Relaxed structures: Sr2AsBr

Biaxial strain was applied to Sr2AsBr in the (0001) plane. Positive strain is tensile. Indices refer to the conventional cell of the ordered crystal (R-3m). The atoms and the rest of the lattice relaxed, so that the only stress is the imposed one.

Sr2AsBr (R-3m), relaxed in r2SCAN (our DFT code):
{"group": "R-3m", "cell": {"a": 4.552, "c": 22.217}, "sites": [["As", "3a", 0, 0, 0], ["Br", "3b", 0, 0, 0.5], ["Sr", "6c", 0, 0, 0.2624]]}

Sr2AsBr (R-3m), relaxed in vdW-DF-cx (VASP):
{"group": "R-3m", "cell": {"a": 4.513, "c": 21.934}, "sites": [["As", "3a", 0, 0, 0], ["Br", "3b", 0, 0, 0.5], ["Sr", "6c", 0, 0, 0.2615]]}

Sr2AsBr (R-3m), relaxed in TPSS (VASP):
{"group": "R-3m", "cell": {"a": 4.57, "c": 22.373}, "sites": [["As", "3a", 0, 0, 0], ["Br", "3b", 0, 0, 0.5], ["Sr", "6c", 0, 0, 0.2626]]}

Sr2AsBr (R-3m), relaxed in mBEEF (VASP):
{"group": "R-3m", "cell": {"a": 4.57, "c": 22.559}, "sites": [["As", "3a", 0, 0, 0], ["Br", "3b", 0, 0, 0.5], ["Sr", "6c", 0, 0, 0.2636]]}

Sr2AsBr (R-3m), +1.2% biaxial strain in the (0001) plane, relaxed in r2SCAN (our DFT code):
{"group": "R-3m", "cell": {"a": 4.607, "c": 21.995}, "sites": [["As", "3a", 0, 0, 0], ["Br", "3b", 0, 0, 0.5], ["Sr", "6c", 0, 0, 0.2625]]}

Sr2AsBr (R-3m), +1.2% biaxial strain in the (0001) plane, relaxed in PBEsol (our DFT code):
{"group": "R-3m", "cell": {"a": 4.55, "c": 21.641}, "sites": [["As", "3a", 0, 0, 0], ["Br", "3b", 0, 0, 0.5], ["Sr", "6c", 0, 0, 0.2617]]}

Sr2AsBr (R-3m), +1.2% biaxial strain in the (0001) plane, relaxed in vdW-DF-cx (VASP):
{"group": "R-3m", "cell": {"a": 4.567, "c": 21.688}, "sites": [["As", "3a", 0, 0, 0], ["Br", "3b", 0, 0, 0.5], ["Sr", "6c", 0, 0, 0.2615]]}

Sr2AsBr (R-3m), +1.2% biaxial strain in the (0001) plane, relaxed in TPSS (VASP):
{"group": "R-3m", "cell": {"a": 4.626, "c": 22.153}, "sites": [["As", "3a", 0, 0, 0], ["Br", "3b", 0, 0, 0.5], ["Sr", "6c", 0, 0, 0.2626]]}

Sr2AsBr (R-3m), +1.2% biaxial strain in the (0001) plane, relaxed in mBEEF (VASP):
{"group": "R-3m", "cell": {"a": 4.625, "c": 22.357}, "sites": [["As", "3a", 0, 0, 0], ["Br", "3b", 0, 0, 0.5], ["Sr", "6c", 0, 0, 0.2637]]}

Sr2AsBr (R-3m), +1.2% biaxial strain in the (0001) plane, relaxed in WC (SIESTA):
{"group": "R-3m", "cell": {"a": 4.56, "c": 21.636}, "sites": [["As", "3a", 0, 0, 0], ["Br", "3b", 0, 0, 0.5], ["Sr", "6c", 0, 0, 0.2615]]}

Sr2AsBr (R-3m), +2.4% biaxial strain in the (0001) plane, relaxed in r2SCAN (our DFT code):
{"group": "R-3m", "cell": {"a": 4.661, "c": 21.768}, "sites": [["As", "3a", 0, 0, 0], ["Br", "3b", 0, 0, 0.5], ["Sr", "6c", 0, 0, 0.2625]]}

Sr2AsBr (R-3m), +2.4% biaxial strain in the (0001) plane, relaxed in PBEsol (our DFT code):
{"group": "R-3m", "cell": {"a": 4.604, "c": 21.393}, "sites": [["As", "3a", 0, 0, 0], ["Br", "3b", 0, 0, 0.5], ["Sr", "6c", 0, 0, 0.2617]]}

Sr2AsBr (R-3m), +2.4% biaxial strain in the (0001) plane, relaxed in vdW-DF-cx (VASP):
{"group": "R-3m", "cell": {"a": 4.621, "c": 21.432}, "sites": [["As", "3a", 0, 0, 0], ["Br", "3b", 0, 0, 0.5], ["Sr", "6c", 0, 0, 0.2615]]}

Sr2AsBr (R-3m), +2.4% biaxial strain in the (0001) plane, relaxed in TPSS (VASP):
{"group": "R-3m", "cell": {"a": 4.68, "c": 21.928}, "sites": [["As", "3a", 0, 0, 0], ["Br", "3b", 0, 0, 0.5], ["Sr", "6c", 0, 0, 0.2627]]}

Sr2AsBr (R-3m), +2.4% biaxial strain in the (0001) plane, relaxed in mBEEF (VASP):
{"group": "R-3m", "cell": {"a": 4.68, "c": 22.151}, "sites": [["As", "3a", 0, 0, 0], ["Br", "3b", 0, 0, 0.5], ["Sr", "6c", 0, 0, 0.2638]]}

Sr2AsBr (R-3m), +2.4% biaxial strain in the (0001) plane, relaxed in WC (SIESTA):
{"group": "R-3m", "cell": {"a": 4.615, "c": 21.36}, "sites": [["As", "3a", 0, 0, 0], ["Br", "3b", 0, 0, 0.5], ["Sr", "6c", 0, 0, 0.2615]]}

Sr2AsBr (R-3m), +3.6% biaxial strain in the (0001) plane, relaxed in r2SCAN (our DFT code):
{"group": "R-3m", "cell": {"a": 4.716, "c": 21.532}, "sites": [["As", "3a", 0, 0, 0], ["Br", "3b", 0, 0, 0.5], ["Sr", "6c", 0, 0, 0.2625]]}

Sr2AsBr (R-3m), +3.6% biaxial strain in the (0001) plane, relaxed in PBEsol (our DFT code):
{"group": "R-3m", "cell": {"a": 4.658, "c": 21.132}, "sites": [["As", "3a", 0, 0, 0], ["Br", "3b", 0, 0, 0.5], ["Sr", "6c", 0, 0, 0.2616]]}

Sr2AsBr (R-3m), +3.6% biaxial strain in the (0001) plane, relaxed in vdW-DF-cx (VASP):
{"group": "R-3m", "cell": {"a": 4.675, "c": 21.161}, "sites": [["As", "3a", 0, 0, 0], ["Br", "3b", 0, 0, 0.5], ["Sr", "6c", 0, 0, 0.2614]]}

Sr2AsBr (R-3m), +3.6% biaxial strain in the (0001) plane, relaxed in TPSS (VASP):
{"group": "R-3m", "cell": {"a": 4.735, "c": 21.692}, "sites": [["As", "3a", 0, 0, 0], ["Br", "3b", 0, 0, 0.5], ["Sr", "6c", 0, 0, 0.2627]]}

Sr2AsBr (R-3m), +3.6% biaxial strain in the (0001) plane, relaxed in mBEEF (VASP):
{"group": "R-3m", "cell": {"a": 4.735, "c": 21.938}, "sites": [["As", "3a", 0, 0, 0], ["Br", "3b", 0, 0, 0.5], ["Sr", "6c", 0, 0, 0.2639]]}

Sr2AsBr (R-3m), +3.6% biaxial strain in the (0001) plane, relaxed in WC (SIESTA):
{"group": "R-3m", "cell": {"a": 4.669, "c": 21.071}, "sites": [["As", "3a", 0, 0, 0], ["Br", "3b", 0, 0, 0.5], ["Sr", "6c", 0, 0, 0.2614]]}

Sr2AsBr (R-3m), +3.6% biaxial strain in the (0001) plane, other dimensions held, relaxed in r2SCAN (our DFT code):
{"group": "R-3m", "cell": {"a": 4.716, "c": 22.215}, "sites": [["As", "3a", 0, 0, 0], ["Br", "3b", 0, 0, 0.5], ["Sr", "6c", 0, 0, 0.2637]]}

Sr2AsBr (R-3m), +3.6% biaxial strain in the (0001) plane, other dimensions held, relaxed in PBEsol (our DFT code):
{"group": "R-3m", "cell": {"a": 4.658, "c": 21.881}, "sites": [["As", "3a", 0, 0, 0], ["Br", "3b", 0, 0, 0.5], ["Sr", "6c", 0, 0, 0.2629]]}

Sr2AsBr (R-3m), +3.6% biaxial strain in the (0001) plane, other dimensions held, relaxed in vdW-DF-cx (VASP):
{"group": "R-3m", "cell": {"a": 4.675, "c": 21.936}, "sites": [["As", "3a", 0, 0, 0], ["Br", "3b", 0, 0, 0.5], ["Sr", "6c", 0, 0, 0.2628]]}

Sr2AsBr (R-3m), +3.6% biaxial strain in the (0001) plane, other dimensions held, relaxed in TPSS (VASP):
{"group": "R-3m", "cell": {"a": 4.735, "c": 22.367}, "sites": [["As", "3a", 0, 0, 0], ["Br", "3b", 0, 0, 0.5], ["Sr", "6c", 0, 0, 0.2639]]}

Sr2AsBr (R-3m), +3.6% biaxial strain in the (0001) plane, other dimensions held, relaxed in mBEEF (VASP):
{"group": "R-3m", "cell": {"a": 4.735, "c": 22.558}, "sites": [["As", "3a", 0, 0, 0], ["Br", "3b", 0, 0, 0.5], ["Sr", "6c", 0, 0, 0.2649]]}

Sr2AsBr (R-3m), +3.6% biaxial strain in the (0001) plane, other dimensions held, relaxed in WC (SIESTA):
{"group": "R-3m", "cell": {"a": 4.669, "c": 21.902}, "sites": [["As", "3a", 0, 0, 0], ["Br", "3b", 0, 0, 0.5], ["Sr", "6c", 0, 0, 0.2628]]}
